Relaxed structures from a DFT study of an adlayer of NO on Ni(111)

They can include metastable forms and reference structures, such as a clean host or a free molecule. Learned potentials proposed many of the starting structures, and made any amorphous part.

A slab (NNi64O, net moment 38.1 μB), relaxed in rev-vdW-DF2 with the first 32 atoms held:
66
Lattice="9.8909 0 0 -4.9455 8.5658 0 0 0 22.5" pbc="T T F"
Ni 0 0 6
Ni 2.473 0 6
Ni 4.946 0 6
Ni 7.418 0 6
Ni -1.236 2.141 6
Ni 1.236 2.141 6
Ni 3.709 2.141 6
Ni 6.182 2.141 6
Ni -2.473 4.283 6
Ni 0 4.283 6
Ni 2.473 4.283 6
Ni 4.946 4.283 6
Ni -3.709 6.424 6
Ni -1.236 6.424 6
Ni 1.236 6.424 6
Ni 3.709 6.424 6
Ni 0 1.428 8.019
Ni 2.473 1.428 8.019
Ni 4.946 1.428 8.019
Ni 7.418 1.428 8.019
Ni -1.236 3.569 8.019
Ni 1.236 3.569 8.019
Ni 3.709 3.569 8.019
Ni 6.182 3.569 8.019
Ni -2.473 5.71 8.019
Ni 0 5.71 8.019
Ni 2.473 5.71 8.019
Ni 4.946 5.71 8.019
Ni -3.709 7.852 8.019
Ni -1.236 7.852 8.019
Ni 1.236 7.852 8.019
Ni 3.709 7.852 8.019
Ni 1.246 0.705 10.042
Ni 3.707 0.703 10.042
Ni 6.184 0.71 10.024
Ni 8.66 0.71 10.023
Ni 2.477 2.849 10.031
Ni 0.004 2.852 10.03
Ni 4.95 2.852 10.031
Ni 7.422 2.855 10.024
Ni -1.234 5.003 10.043
Ni 1.239 4.994 10.03
Ni 3.715 4.995 10.031
Ni 6.189 5.003 10.043
Ni -2.469 7.135 10.018
Ni -0.004 7.131 10.042
Ni 2.477 7.135 10.03
Ni 4.958 7.133 10.042
Ni 4.989 0.016 12.015
Ni 9.859 0.02 12.014
Ni -1.231 2.14 12.026
Ni 1.242 2.145 12.029
Ni 3.715 2.144 12.03
Ni 6.187 2.139 12.026
Ni 7.425 4.237 12.016
Ni 0.012 4.278 12.029
Ni 2.479 4.28 12.031
Ni 4.947 4.277 12.03
Ni 1.248 6.416 12.028
Ni 3.711 6.419 12.029
Ni 2.479 8.563 12.026
Ni 2.477 0.01 12.118
Ni -1.222 6.414 12.119
Ni 6.177 6.414 12.119
N -2.469 7.136 13.302
O -2.474 7.137 14.513

A slab (NNi64O, net moment 38.2 μB), relaxed in rev-vdW-DF2 with the first 32 atoms held:
66
Lattice="9.8909 0 0 -4.9455 8.5658 0 0 0 22.5" pbc="T T F"
Ni 0 0 6
Ni 2.473 0 6
Ni 4.946 0 6
Ni 7.418 0 6
Ni -1.236 2.141 6
Ni 1.236 2.141 6
Ni 3.709 2.141 6
Ni 6.182 2.141 6
Ni -2.473 4.283 6
Ni 0 4.283 6
Ni 2.473 4.283 6
Ni 4.946 4.283 6
Ni -3.709 6.424 6
Ni -1.236 6.424 6
Ni 1.236 6.424 6
Ni 3.709 6.424 6
Ni 0 1.428 8.019
Ni 2.473 1.428 8.019
Ni 4.946 1.428 8.019
Ni 7.418 1.428 8.019
Ni -1.236 3.569 8.019
Ni 1.236 3.569 8.019
Ni 3.709 3.569 8.019
Ni 6.182 3.569 8.019
Ni -2.473 5.71 8.019
Ni 0 5.71 8.019
Ni 2.473 5.71 8.019
Ni 4.946 5.71 8.019
Ni -3.709 7.852 8.019
Ni -1.236 7.852 8.019
Ni 1.236 7.852 8.019
Ni 3.709 7.852 8.019
Ni 1.239 0.708 10.026
Ni 3.71 0.711 10.029
Ni 6.181 0.711 10.029
Ni 8.652 0.708 10.026
Ni 0 2.852 10.031
Ni 2.476 2.852 10.026
Ni 4.945 2.867 10.047
Ni 7.415 2.852 10.026
Ni -1.237 4.998 10.026
Ni 1.237 4.998 10.026
Ni 3.711 4.996 10.034
Ni 6.179 4.996 10.034
Ni -2.484 7.128 10.047
Ni 0 7.138 10.028
Ni 2.484 7.128 10.048
Ni 4.945 7.133 10.034
Ni 0 0.04 12.012
Ni 1.238 2.137 12.027
Ni 3.708 2.137 12.025
Ni 6.183 2.137 12.025
Ni 8.653 2.137 12.027
Ni -2.434 4.258 12.012
Ni 0 4.281 12.027
Ni 2.435 4.258 12.013
Ni -1.234 6.422 12.025
Ni 1.234 6.422 12.026
Ni -2.471 8.564 12.026
Ni 0 8.563 12.028
Ni 2.471 8.564 12.026
Ni 4.946 4.266 12.129
Ni -3.698 6.426 12.126
Ni 3.698 6.427 12.128
N 4.945 5.707 13.311
O 4.945 5.704 14.522

A slab (N4Ni64O4, net moment 33 μB), relaxed in rev-vdW-DF2 with the first 32 atoms held:
72
Lattice="9.8909 0 0 -4.9455 8.5658 0 0 0 22.5" pbc="T T F"
Ni 0 0 6
Ni 2.473 0 6
Ni 4.946 0 6
Ni 7.418 0 6
Ni -1.236 2.141 6
Ni 1.236 2.141 6
Ni 3.709 2.141 6
Ni 6.182 2.141 6
Ni -2.473 4.283 6
Ni 0 4.283 6
Ni 2.473 4.283 6
Ni 4.946 4.283 6
Ni -3.709 6.424 6
Ni -1.236 6.424 6
Ni 1.236 6.424 6
Ni 3.709 6.424 6
Ni 0 1.428 8.019
Ni 2.473 1.428 8.019
Ni 4.946 1.428 8.019
Ni 7.418 1.428 8.019
Ni -1.236 3.569 8.019
Ni 1.236 3.569 8.019
Ni 3.709 3.569 8.019
Ni 6.182 3.569 8.019
Ni -2.473 5.71 8.019
Ni 0 5.71 8.019
Ni 2.473 5.71 8.019
Ni 4.946 5.71 8.019
Ni -3.709 7.852 8.019
Ni -1.236 7.852 8.019
Ni 1.236 7.852 8.019
Ni 3.709 7.852 8.019
Ni 1.236 0.701 10.043
Ni 3.711 0.705 10.035
Ni 6.2 0.709 10.045
Ni 8.66 0.716 10.031
Ni 4.959 2.85 10.034
Ni 0.005 2.854 10.041
Ni 2.478 2.859 10.035
Ni 7.424 2.852 10.004
Ni 1.243 4.993 10.004
Ni 3.711 5.003 10.043
Ni 6.193 4.993 10.041
Ni -2.467 7.134 10.005
Ni 0.004 7.131 10.043
Ni 2.475 7.13 10.031
Ni 4.957 7.133 10.032
Ni -1.23 4.993 10.06
Ni 4.981 0.019 12.009
Ni 1.258 2.1 12.007
Ni 3.72 2.137 12.027
Ni 4.921 4.285 12.006
Ni -0.005 0.023 12.101
Ni 2.487 0.011 12.112
Ni 6.176 2.127 12.109
Ni -1.216 2.165 12.088
Ni 0.04 4.279 12.085
Ni 2.497 4.268 12.113
Ni 7.419 4.251 12.087
Ni -3.679 6.393 12.086
Ni -1.245 6.439 12.089
Ni 1.217 6.413 12.086
Ni 3.751 6.419 12.103
Ni 2.472 8.531 12.099
N 7.425 2.839 13.294
N 1.254 4.999 13.296
N -2.478 7.138 13.296
N 3.725 7.845 13.297
O 7.444 2.843 14.502
O 1.237 5.015 14.503
O -2.485 7.121 14.504
O 3.726 7.846 14.506

A slab (N4Ni64O4, net moment 32.9 μB), relaxed in rev-vdW-DF2 with the first 32 atoms held:
72
Lattice="9.8909 0 0 -4.9455 8.5658 0 0 0 22.5" pbc="T T F"
Ni 0 0 6
Ni 2.473 0 6
Ni 4.946 0 6
Ni 7.418 0 6
Ni -1.236 2.141 6
Ni 1.236 2.141 6
Ni 3.709 2.141 6
Ni 6.182 2.141 6
Ni -2.473 4.283 6
Ni 0 4.283 6
Ni 2.473 4.283 6
Ni 4.946 4.283 6
Ni -3.709 6.424 6
Ni -1.236 6.424 6
Ni 1.236 6.424 6
Ni 3.709 6.424 6
Ni 0 1.428 8.019
Ni 2.473 1.428 8.019
Ni 4.946 1.428 8.019
Ni 7.418 1.428 8.019
Ni -1.236 3.569 8.019
Ni 1.236 3.569 8.019
Ni 3.709 3.569 8.019
Ni 6.182 3.569 8.019
Ni -2.473 5.71 8.019
Ni 0 5.71 8.019
Ni 2.473 5.71 8.019
Ni 4.946 5.71 8.019
Ni -3.709 7.852 8.019
Ni -1.236 7.852 8.019
Ni 1.236 7.852 8.019
Ni 3.709 7.852 8.019
Ni 3.716 0.713 10.027
Ni 8.666 0.705 10.031
Ni 4.949 2.85 10.027
Ni 0.013 2.85 10.031
Ni 2.478 2.852 10.006
Ni 7.426 2.851 10.029
Ni 1.248 4.988 10.031
Ni 6.188 4.996 10.028
Ni -2.469 7.133 10.028
Ni 0.008 7.134 10.029
Ni 2.486 7.133 10.032
Ni 4.951 7.135 10.006
Ni 1.249 0.707 10.066
Ni 6.176 0.717 10.052
Ni -1.242 5 10.051
Ni 3.722 4.989 10.066
Ni 7.398 0.012 12.005
Ni -1.192 2.116 12.011
Ni -0.021 4.295 12.004
Ni 1.281 6.399 12.011
Ni 0 0.006 12.109
Ni 1.231 2.138 12.109
Ni 3.703 2.145 12.06
Ni 6.206 2.119 12.121
Ni -2.441 4.273 12.119
Ni 2.473 4.289 12.108
Ni 4.983 4.261 12.082
Ni -1.212 6.402 12.119
Ni 3.704 6.421 12.108
Ni 6.176 6.427 12.059
Ni -2.435 8.544 12.083
Ni 0.032 8.556 12.121
N 2.494 2.843 13.286
N 6.199 3.558 13.302
N 4.967 7.125 13.286
N -1.218 7.842 13.302
O 2.539 2.818 14.493
O 6.162 3.581 14.511
O 5.01 7.099 14.493
O -1.255 7.864 14.511

A slab (N4Ni64O4, net moment 33 μB), relaxed in rev-vdW-DF2 with the first 32 atoms held:
72
Lattice="9.8909 0 0 -4.9455 8.5658 0 0 0 22.5" pbc="T T F"
Ni 0 0 6
Ni 2.473 0 6
Ni 4.946 0 6
Ni 7.418 0 6
Ni -1.236 2.141 6
Ni 1.236 2.141 6
Ni 3.709 2.141 6
Ni 6.182 2.141 6
Ni -2.473 4.283 6
Ni 0 4.283 6
Ni 2.473 4.283 6
Ni 4.946 4.283 6
Ni -3.709 6.424 6
Ni -1.236 6.424 6
Ni 1.236 6.424 6
Ni 3.709 6.424 6
Ni 0 1.428 8.019
Ni 2.473 1.428 8.019
Ni 4.946 1.428 8.019
Ni 7.418 1.428 8.019
Ni -1.236 3.569 8.019
Ni 1.236 3.569 8.019
Ni 3.709 3.569 8.019
Ni 6.182 3.569 8.019
Ni -2.473 5.71 8.019
Ni 0 5.71 8.019
Ni 2.473 5.71 8.019
Ni 4.946 5.71 8.019
Ni -3.709 7.852 8.019
Ni -1.236 7.852 8.019
Ni 1.236 7.852 8.019
Ni 3.709 7.852 8.019
Ni 1.235 0.702 10.026
Ni 3.722 0.712 10.041
Ni 6.185 0.709 10.034
Ni 8.662 0.716 10.045
Ni 7.419 2.849 10.039
Ni 0.005 2.851 10.024
Ni 2.489 2.852 10.032
Ni 4.953 2.854 10.003
Ni -1.229 4.999 10.032
Ni 1.234 4.994 10.043
Ni 3.722 4.998 10.045
Ni -2.469 7.128 10.045
Ni 0.008 7.133 10.005
Ni 2.479 7.13 10.049
Ni 4.951 7.131 10.01
Ni 6.194 4.989 10.062
Ni 2.478 0.027 11.995
Ni 7.437 0.027 11.993
Ni 1.281 2.116 12.011
Ni 2.45 4.288 12.008
Ni 0.012 0.005 12.108
Ni -1.221 2.118 12.121
Ni 3.704 2.131 12.115
Ni 6.168 2.108 12.088
Ni 0.027 4.238 12.111
Ni -2.435 4.296 12.097
Ni 4.954 4.254 12.083
Ni -3.698 6.416 12.104
Ni -1.238 6.444 12.092
Ni 1.254 6.405 12.108
Ni 3.711 6.41 12.11
Ni 0.017 8.534 12.088
N 4.957 2.848 13.295
N -1.228 3.555 13.303
N 0.009 7.119 13.295
N 4.952 7.135 13.296
O 4.981 2.862 14.502
O -1.238 3.574 14.512
O -0.013 7.127 14.502
O 4.951 7.135 14.504

A slab (N4Ni64O4, net moment 32.9 μB), relaxed in rev-vdW-DF2 with the first 32 atoms held:
72
Lattice="9.8909 0 0 -4.9455 8.5658 0 0 0 22.5" pbc="T T F"
Ni 0 0 6
Ni 2.473 0 6
Ni 4.946 0 6
Ni 7.418 0 6
Ni -1.236 2.141 6
Ni 1.236 2.141 6
Ni 3.709 2.141 6
Ni 6.182 2.141 6
Ni -2.473 4.283 6
Ni 0 4.283 6
Ni 2.473 4.283 6
Ni 4.946 4.283 6
Ni -3.709 6.424 6
Ni -1.236 6.424 6
Ni 1.236 6.424 6
Ni 3.709 6.424 6
Ni 0 1.428 8.019
Ni 2.473 1.428 8.019
Ni 4.946 1.428 8.019
Ni 7.418 1.428 8.019
Ni -1.236 3.569 8.019
Ni 1.236 3.569 8.019
Ni 3.709 3.569 8.019
Ni 6.182 3.569 8.019
Ni -2.473 5.71 8.019
Ni 0 5.71 8.019
Ni 2.473 5.71 8.019
Ni 4.946 5.71 8.019
Ni -3.709 7.852 8.019
Ni -1.236 7.852 8.019
Ni 1.236 7.852 8.019
Ni 3.709 7.852 8.019
Ni 1.248 0.708 10.037
Ni 3.712 0.712 10.002
Ni 6.182 0.708 10.028
Ni 8.662 0.708 10.027
Ni 7.438 2.844 10.031
Ni 0.008 2.862 10.036
Ni 4.944 2.856 10.047
Ni -1.232 4.993 10.019
Ni 1.251 4.99 10.034
Ni 3.715 4.993 10.007
Ni 6.177 4.993 10.029
Ni -2.458 7.133 10.04
Ni 0.003 7.14 10.033
Ni 2.476 7.123 10.046
Ni 2.473 2.845 10.054
Ni 4.949 7.143 10.05
Ni 6.234 2.151 12.005
Ni 7.39 4.256 12.005
Ni -3.674 6.43 12.005
Ni 2.455 8.546 12.008
Ni 4.971 0.031 12.096
Ni 3.717 2.116 12.084
Ni 8.654 2.139 12.12
Ni 1.217 2.159 12.095
Ni 0.005 4.298 12.094
Ni 2.508 4.259 12.079
Ni 4.967 4.277 12.117
Ni -1.244 6.382 12.107
Ni 1.227 6.449 12.1
Ni 3.72 6.431 12.102
Ni -2.444 8.529 12.083
Ni 4.948 8.548 12.119
N 3.707 0.703 13.29
N 0.013 1.418 13.305
N 3.709 4.997 13.293
N 0.017 5.708 13.302
O 3.698 0.703 14.497
O 0.04 1.421 14.513
O 3.684 4.991 14.501
O 0.029 5.706 14.511

A slab (N6Ni64O6, net moment 30.5 μB), relaxed in rev-vdW-DF2 with the first 32 atoms held:
76
Lattice="9.8909 0 0 -4.9455 8.5658 0 0 0 22.5" pbc="T T F"
Ni 0 0 6
Ni 2.473 0 6
Ni 4.946 0 6
Ni 7.418 0 6
Ni -1.236 2.141 6
Ni 1.236 2.141 6
Ni 3.709 2.141 6
Ni 6.182 2.141 6
Ni -2.473 4.283 6
Ni 0 4.283 6
Ni 2.473 4.283 6
Ni 4.946 4.283 6
Ni -3.709 6.424 6
Ni -1.236 6.424 6
Ni 1.236 6.424 6
Ni 3.709 6.424 6
Ni 0 1.428 8.019
Ni 2.473 1.428 8.019
Ni 4.946 1.428 8.019
Ni 7.418 1.428 8.019
Ni -1.236 3.569 8.019
Ni 1.236 3.569 8.019
Ni 3.709 3.569 8.019
Ni 6.182 3.569 8.019
Ni -2.473 5.71 8.019
Ni 0 5.71 8.019
Ni 2.473 5.71 8.019
Ni 4.946 5.71 8.019
Ni -3.709 7.852 8.019
Ni -1.236 7.852 8.019
Ni 1.236 7.852 8.019
Ni 3.709 7.852 8.019
Ni 1.232 0.709 10.024
Ni 3.718 0.713 10.048
Ni 6.187 0.711 10.04
Ni 8.659 0.724 10.013
Ni 0.011 2.841 10.043
Ni 4.94 2.845 10.012
Ni 7.423 2.848 10.047
Ni 2.484 2.861 10.041
Ni -1.228 5.003 10.022
Ni 1.229 4.995 10.041
Ni 3.72 4.986 10.022
Ni 6.197 4.985 10.04
Ni -2.466 7.146 10.038
Ni 0.017 7.129 10.013
Ni 2.474 7.136 10.049
Ni 4.94 7.13 10.037
Ni -3.7 6.419 12.007
Ni 7.445 0.035 12.06
Ni 1.291 2.138 12.071
Ni 6.149 2.132 12.06
Ni -0.01 4.237 12.07
Ni -2.445 4.313 12.092
Ni 2.457 4.315 12.068
Ni 4.993 4.278 12.077
Ni 3.742 6.384 12.092
Ni -1.249 6.455 12.076
Ni 0.037 8.524 12.057
Ni 4.935 8.524 12.079
Ni -2.502 8.557 12.094
Ni -1.222 2.133 12.186
Ni 3.719 2.141 12.187
Ni 1.241 6.415 12.191
N 8.672 0.611 13.322
N 2.41 1.371 13.328
N 5.037 2.905 13.321
N -1.235 3.651 13.328
N 2.565 5.665 13.328
N -0.079 7.177 13.322
O 8.664 0.528 14.524
O 2.346 1.339 14.532
O 5.112 2.939 14.523
O -1.227 3.722 14.532
O 2.628 5.619 14.533
O -0.152 7.228 14.524

A slab (N6Ni64O6, net moment 30.5 μB), relaxed in rev-vdW-DF2 with the first 32 atoms held:
76
Lattice="9.8909 0 0 -4.9455 8.5658 0 0 0 22.5" pbc="T T F"
Ni 0 0 6
Ni 2.473 0 6
Ni 4.946 0 6
Ni 7.418 0 6
Ni -1.236 2.141 6
Ni 1.236 2.141 6
Ni 3.709 2.141 6
Ni 6.182 2.141 6
Ni -2.473 4.283 6
Ni 0 4.283 6
Ni 2.473 4.283 6
Ni 4.946 4.283 6
Ni -3.709 6.424 6
Ni -1.236 6.424 6
Ni 1.236 6.424 6
Ni 3.709 6.424 6
Ni 0 1.428 8.019
Ni 2.473 1.428 8.019
Ni 4.946 1.428 8.019
Ni 7.418 1.428 8.019
Ni -1.236 3.569 8.019
Ni 1.236 3.569 8.019
Ni 3.709 3.569 8.019
Ni 6.182 3.569 8.019
Ni -2.473 5.71 8.019
Ni 0 5.71 8.019
Ni 2.473 5.71 8.019
Ni 4.946 5.71 8.019
Ni -3.709 7.852 8.019
Ni -1.236 7.852 8.019
Ni 1.236 7.852 8.019
Ni 3.709 7.852 8.019
Ni 1.237 0.703 10.022
Ni 3.72 0.714 10.039
Ni 6.181 0.713 10.023
Ni 8.665 0.719 10.031
Ni 0.018 2.843 10.031
Ni 4.941 2.848 10.013
Ni 2.485 2.862 10.047
Ni 7.418 2.851 10.036
Ni -1.23 5.004 10.024
Ni 1.231 4.997 10.039
Ni 3.722 4.996 10.04
Ni -2.469 7.142 10.048
Ni 0.017 7.127 10.014
Ni 4.944 7.125 10.019
Ni 6.195 4.995 10.052
Ni 2.479 7.128 10.057
Ni 7.436 0.062 11.972
Ni 2.482 0.017 12.072
Ni 1.26 2.122 12.087
Ni 6.178 2.11 12.091
Ni 8.664 2.121 12.113
Ni -0.011 4.228 12.069
Ni 4.994 4.245 12.053
Ni -2.439 4.3 12.089
Ni 2.453 4.311 12.06
Ni -3.689 6.422 12.089
Ni -1.239 6.446 12.075
Ni 0.049 8.527 12.059
Ni 4.92 8.554 12.077
Ni 3.721 2.143 12.185
Ni 1.241 6.413 12.202
Ni 3.728 6.418 12.194
N 2.413 1.375 13.328
N 5.041 2.903 13.322
N -1.233 3.56 13.295
N -0.089 7.182 13.322
N 5.056 7.187 13.326
N 2.488 5.602 13.369
O 2.362 1.314 14.531
O 5.099 2.963 14.525
O -1.228 3.589 14.503
O -0.166 7.24 14.524
O 5.11 7.243 14.528
O 2.504 5.503 14.569

A slab (N6Ni64O6, net moment 31 μB), relaxed in rev-vdW-DF2 with the first 32 atoms held:
76
Lattice="9.8909 0 0 -4.9455 8.5658 0 0 0 22.5" pbc="T T F"
Ni 0 0 6
Ni 2.473 0 6
Ni 4.946 0 6
Ni 7.418 0 6
Ni -1.236 2.141 6
Ni 1.236 2.141 6
Ni 3.709 2.141 6
Ni 6.182 2.141 6
Ni -2.473 4.283 6
Ni 0 4.283 6
Ni 2.473 4.283 6
Ni 4.946 4.283 6
Ni -3.709 6.424 6
Ni -1.236 6.424 6
Ni 1.236 6.424 6
Ni 3.709 6.424 6
Ni 0 1.428 8.019
Ni 2.473 1.428 8.019
Ni 4.946 1.428 8.019
Ni 7.418 1.428 8.019
Ni -1.236 3.569 8.019
Ni 1.236 3.569 8.019
Ni 3.709 3.569 8.019
Ni 6.182 3.569 8.019
Ni -2.473 5.71 8.019
Ni 0 5.71 8.019
Ni 2.473 5.71 8.019
Ni 4.946 5.71 8.019
Ni -3.709 7.852 8.019
Ni -1.236 7.852 8.019
Ni 1.236 7.852 8.019
Ni 3.709 7.852 8.019
Ni 1.24 0.706 10.034
Ni 6.196 0.715 10.026
Ni 8.659 0.725 10.017
Ni 4.939 2.849 10.016
Ni 7.423 2.848 10.035
Ni 2.482 2.856 10.034
Ni -1.228 4.996 10.035
Ni 1.229 4.988 10.017
Ni 3.717 4.986 10.027
Ni -2.47 7.147 10.016
Ni 0.006 7.126 10.026
Ni 2.476 7.136 10.048
Ni 4.959 7.137 10.027
Ni 3.711 0.713 10.062
Ni 0.008 2.85 10.066
Ni 6.193 4.99 10.055
Ni 1.286 2.113 12.046
Ni 3.757 6.397 11.982
Ni 0.072 8.524 11.975
Ni 6.144 2.124 12.058
Ni -2.446 4.267 12.063
Ni 2.474 4.33 12.056
Ni 4.955 4.287 12.095
Ni 1.246 6.437 12.112
Ni 6.182 6.414 12.095
Ni -1.24 6.466 12.058
Ni 4.905 8.541 12.056
Ni 2.467 8.552 12.112
Ni 3.721 2.141 12.206
Ni 8.66 2.126 12.186
Ni 0.016 4.285 12.186
Ni -2.467 8.556 12.206
N 8.671 0.607 13.329
N 5.055 2.908 13.329
N 1.337 5.036 13.329
N -2.463 7.017 13.329
N 2.381 1.48 13.37
N -1.315 3.614 13.355
O 8.717 0.54 14.531
O 5.149 2.922 14.531
O 1.418 5.029 14.531
O -2.429 6.928 14.531
O 2.287 1.535 14.57
O -1.402 3.665 14.556

A slab (N6Ni64O6, net moment 30.9 μB), relaxed in rev-vdW-DF2 with the first 32 atoms held:
76
Lattice="9.8909 0 0 -4.9455 8.5658 0 0 0 22.5" pbc="T T F"
Ni 0 0 6
Ni 2.473 0 6
Ni 4.946 0 6
Ni 7.418 0 6
Ni -1.236 2.141 6
Ni 1.236 2.141 6
Ni 3.709 2.141 6
Ni 6.182 2.141 6
Ni -2.473 4.283 6
Ni 0 4.283 6
Ni 2.473 4.283 6
Ni 4.946 4.283 6
Ni -3.709 6.424 6
Ni -1.236 6.424 6
Ni 1.236 6.424 6
Ni 3.709 6.424 6
Ni 0 1.428 8.019
Ni 2.473 1.428 8.019
Ni 4.946 1.428 8.019
Ni 7.418 1.428 8.019
Ni -1.236 3.569 8.019
Ni 1.236 3.569 8.019
Ni 3.709 3.569 8.019
Ni 6.182 3.569 8.019
Ni -2.473 5.71 8.019
Ni 0 5.71 8.019
Ni 2.473 5.71 8.019
Ni 4.946 5.71 8.019
Ni -3.709 7.852 8.019
Ni -1.236 7.852 8.019
Ni 1.236 7.852 8.019
Ni 3.709 7.852 8.019
Ni 3.713 0.714 10.017
Ni 6.173 0.719 10.041
Ni 8.67 0.701 10.016
Ni 0.013 2.856 10.03
Ni 2.473 2.867 10.017
Ni 4.946 2.851 10.018
Ni 7.426 2.858 10.042
Ni -1.242 5.002 10.034
Ni 1.238 4.991 10.041
Ni 6.195 4.996 10.032
Ni -2.463 7.129 10.033
Ni 2.486 7.132 10.026
Ni 4.941 7.128 10.012
Ni 1.247 0.705 10.058
Ni 3.717 4.992 10.069
Ni 0.01 7.127 10.051
Ni 7.402 0.056 11.982
Ni -1.193 2.075 11.989
Ni 3.7 2.141 12.046
Ni 5 4.244 12.048
Ni 6.16 6.444 12.031
Ni 0.001 0.005 12.109
Ni 4.976 0.005 12.105
Ni 1.233 2.126 12.094
Ni 6.201 2.12 12.123
Ni -0.033 4.255 12.053
Ni 1.299 6.439 12.067
Ni -2.433 8.55 12.068
Ni -2.458 4.267 12.204
Ni 2.475 4.272 12.187
Ni -1.209 6.416 12.186
Ni 3.723 6.43 12.198
N 2.492 2.737 13.315
N 6.098 3.518 13.337
N 5.066 7.172 13.323
N -1.218 7.945 13.325
N -1.121 4.939 13.365
N 2.394 5.748 13.367
O 2.546 2.655 14.516
O 6.007 3.525 14.54
O 5.17 7.165 14.525
O -1.265 8.013 14.529
O -1.023 4.899 14.564
O 2.31 5.78 14.568

A slab (N8Ni64O8, net moment 28.5 μB), relaxed in rev-vdW-DF2 with the first 32 atoms held:
80
Lattice="9.8909 0 0 -4.9455 8.5658 0 0 0 22.5" pbc="T T F"
Ni 0 0 6
Ni 2.473 0 6
Ni 4.946 0 6
Ni 7.418 0 6
Ni -1.236 2.141 6
Ni 1.236 2.141 6
Ni 3.709 2.141 6
Ni 6.182 2.141 6
Ni -2.473 4.283 6
Ni 0 4.283 6
Ni 2.473 4.283 6
Ni 4.946 4.283 6
Ni -3.709 6.424 6
Ni -1.236 6.424 6
Ni 1.236 6.424 6
Ni 3.709 6.424 6
Ni 0 1.428 8.019
Ni 2.473 1.428 8.019
Ni 4.946 1.428 8.019
Ni 7.418 1.428 8.019
Ni -1.236 3.569 8.019
Ni 1.236 3.569 8.019
Ni 3.709 3.569 8.019
Ni 6.182 3.569 8.019
Ni -2.473 5.71 8.019
Ni 0 5.71 8.019
Ni 2.473 5.71 8.019
Ni 4.946 5.71 8.019
Ni -3.709 7.852 8.019
Ni -1.236 7.852 8.019
Ni 1.236 7.852 8.019
Ni 3.709 7.852 8.019
Ni 3.72 0.713 10.023
Ni 6.169 0.721 10.027
Ni 8.66 0.705 10.023
Ni 4.951 2.846 10.023
Ni 0.01 2.855 10.023
Ni 2.46 2.863 10.027
Ni -1.249 5.004 10.027
Ni 1.242 4.988 10.023
Ni 6.192 4.996 10.023
Ni -2.467 7.129 10.023
Ni 2.483 7.138 10.023
Ni 4.933 7.146 10.027
Ni 1.242 0.711 10.064
Ni 7.424 2.852 10.064
Ni 3.714 4.994 10.064
Ni 0.005 7.135 10.064
Ni 7.397 0.012 12.013
Ni -1.182 2.11 12.029
Ni 3.688 2.154 12.013
Ni -0.021 4.295 12.012
Ni 5 4.251 12.029
Ni 1.291 6.393 12.029
Ni 6.161 6.436 12.013
Ni -2.418 8.534 12.029
Ni 1.252 2.136 12.2
Ni 6.195 2.131 12.2
Ni -2.457 4.277 12.2
Ni 2.486 4.272 12.2
Ni -1.223 6.413 12.201
Ni 3.725 6.419 12.2
Ni -4.932 8.555 12.2
Ni 0.016 8.56 12.201
N 6.32 0.634 13.355
N -0.097 1.484 13.362
N 2.61 2.776 13.355
N 6.084 3.625 13.362
N -1.098 4.917 13.355
N 2.376 5.767 13.362
N 5.083 7.059 13.354
N -1.334 7.908 13.362
O 6.436 0.569 14.551
O -0.196 1.54 14.56
O 2.725 2.709 14.551
O 5.987 3.681 14.561
O -0.983 4.85 14.551
O 2.278 5.824 14.561
O 5.199 6.992 14.551
O -1.432 7.965 14.561

A slab (N8Ni64O8, net moment 28.8 μB), relaxed in rev-vdW-DF2 with the first 32 atoms held:
80
Lattice="9.8909 0 0 -4.9455 8.5658 0 0 0 22.5" pbc="T T F"
Ni 0 0 6
Ni 2.473 0 6
Ni 4.946 0 6
Ni 7.418 0 6
Ni -1.236 2.141 6
Ni 1.236 2.141 6
Ni 3.709 2.141 6
Ni 6.182 2.141 6
Ni -2.473 4.283 6
Ni 0 4.283 6
Ni 2.473 4.283 6
Ni 4.946 4.283 6
Ni -3.709 6.424 6
Ni -1.236 6.424 6
Ni 1.236 6.424 6
Ni 3.709 6.424 6
Ni 0 1.428 8.019
Ni 2.473 1.428 8.019
Ni 4.946 1.428 8.019
Ni 7.418 1.428 8.019
Ni -1.236 3.569 8.019
Ni 1.236 3.569 8.019
Ni 3.709 3.569 8.019
Ni 6.182 3.569 8.019
Ni -2.473 5.71 8.019
Ni 0 5.71 8.019
Ni 2.473 5.71 8.019
Ni 4.946 5.71 8.019
Ni -3.709 7.852 8.019
Ni -1.236 7.852 8.019
Ni 1.236 7.852 8.019
Ni 3.709 7.852 8.019
Ni 1.232 0.705 10.006
Ni 3.718 0.719 10.024
Ni 6.177 0.719 10.016
Ni 8.657 0.723 10.02
Ni -0.001 2.831 10.032
Ni 4.953 2.839 10.031
Ni 2.484 2.862 10.039
Ni -1.232 5.004 10.035
Ni 1.232 4.997 10.028
Ni 3.728 4.995 10.032
Ni 0.004 7.119 10.026
Ni 2.474 7.13 10.049
Ni 4.947 7.115 10.024
Ni 7.417 2.867 10.074
Ni 6.204 4.993 10.067
Ni -2.473 7.139 10.054
Ni 7.423 0.016 12.001
Ni 2.474 0.059 12.035
Ni 0.041 4.223 12.026
Ni 4.979 4.238 12.035
Ni 2.47 4.309 12.04
Ni 0.007 8.534 12.01
Ni 4.939 8.556 12.016
Ni 1.258 2.127 12.067
Ni 6.179 2.123 12.195
Ni 8.659 2.107 12.208
Ni 3.712 2.153 12.193
Ni -2.384 4.324 12.225
Ni 1.232 6.408 12.196
Ni 3.704 6.415 12.176
Ni 6.155 6.443 12.169
Ni -1.242 6.473 12.177
N 2.391 1.378 13.321
N 0.024 7.28 13.347
N 4.905 7.29 13.337
N 7.373 1.216 13.355
N 4.953 2.971 13.36
N -0.967 3.546 13.365
N 2.475 5.58 13.358
N -2.519 5.804 13.402
O 2.328 1.298 14.523
O 0.023 7.413 14.543
O 4.897 7.412 14.534
O 7.374 1.107 14.553
O 4.949 3.09 14.559
O -0.896 3.592 14.565
O 2.491 5.485 14.558
O -2.517 5.818 14.604
